Computed properties of Nb2V2PdIn (Cmmm)

Nb2V2PdIn was derived from Nb4PdIn (Cmmm; itself a constructed crystal) by making a 1 + 1 superlattice of Nb and V (001) planes (on the ordered crystal's own axes).

How was it computed?
The geometry is from r2SCAN (VASP, 500 eV cutoff) under symmetry constraints. Single-point runs followed with BEEF-vdW (VASP). Values from PBEsol (Quantum ESPRESSO) and the machine-learned potential PET-OMAD-S follow a separate relaxation.

Computing times, on virtual CPUs of a shared Intel Xeon server
Method | k-points | One run
r2SCAN (VASP) | 10×8×10 | not given
r2SCAN (GPAW) | 10×8×10 | 6.7 min on 8 CPUs
PBEsol (Quantum ESPRESSO) | 10×8×10 | not given
BEEF-vdW (VASP) | 10×8×10 | not given
SCAN (VASP) | 10×8×10 | not given
PET-OMAD-S | n/a | under 1 s on 1 CPU
One run is the wall time to compute the 6-atom cell from scratch, at fixed geometry with those k-points, plus any analysis of its bands, orbitals and charges, which differs between methods.

BEEF-vdW is a GGA with nonlocal correlation for dispersion forces, fitted with surface chemistry in mind. The density of states is a broadened average over interpolated bands, and can be 20% or more from the value at the Fermi level itself.

Where are the atoms?
data_Nb2V2PdIn
_symmetry_space_group_name_H-M 'Cmmm'
_symmetry_Int_Tables_number 65
_cell_length_a 3.418
_cell_length_b 13.801
_cell_length_c 4.173
_cell_angle_alpha 90
_cell_angle_beta 90
_cell_angle_gamma 90
loop_
_atom_site_label
_atom_site_fract_x
_atom_site_fract_y
_atom_site_fract_z
V1 0 0.3267 0
Nb1 0 0.1701 0.5
Pd1 0 0 0
In1 0 0.5 0.5

What does the calculation predict?
Property | Method and value
Formation energy (eV/atom) | r2SCAN gives −0.125, PBEsol gives −0.107, PET-OMAD-S gives −0.072
Volume per atom (Å³) | r2SCAN gives 16.41, PBEsol gives 15.96, PET-OMAD-S gives 15.97
Bulk modulus (GPa) | PET-OMAD-S gives 158
Density of states within 0.4 eV of E_F (states/eV per atom) | r2SCAN gives 0.80, PBEsol gives 0.87, BEEF-vdW gives 0.90

It has no band gap in r2SCAN, and the states at the Fermi level are mainly V d and Nb d.

What is known of its stability?
At 0 K, PET-OMAD-S finds it unstable, with imaginary vibration in a supercell of 48 atoms (down to 60i cm⁻¹).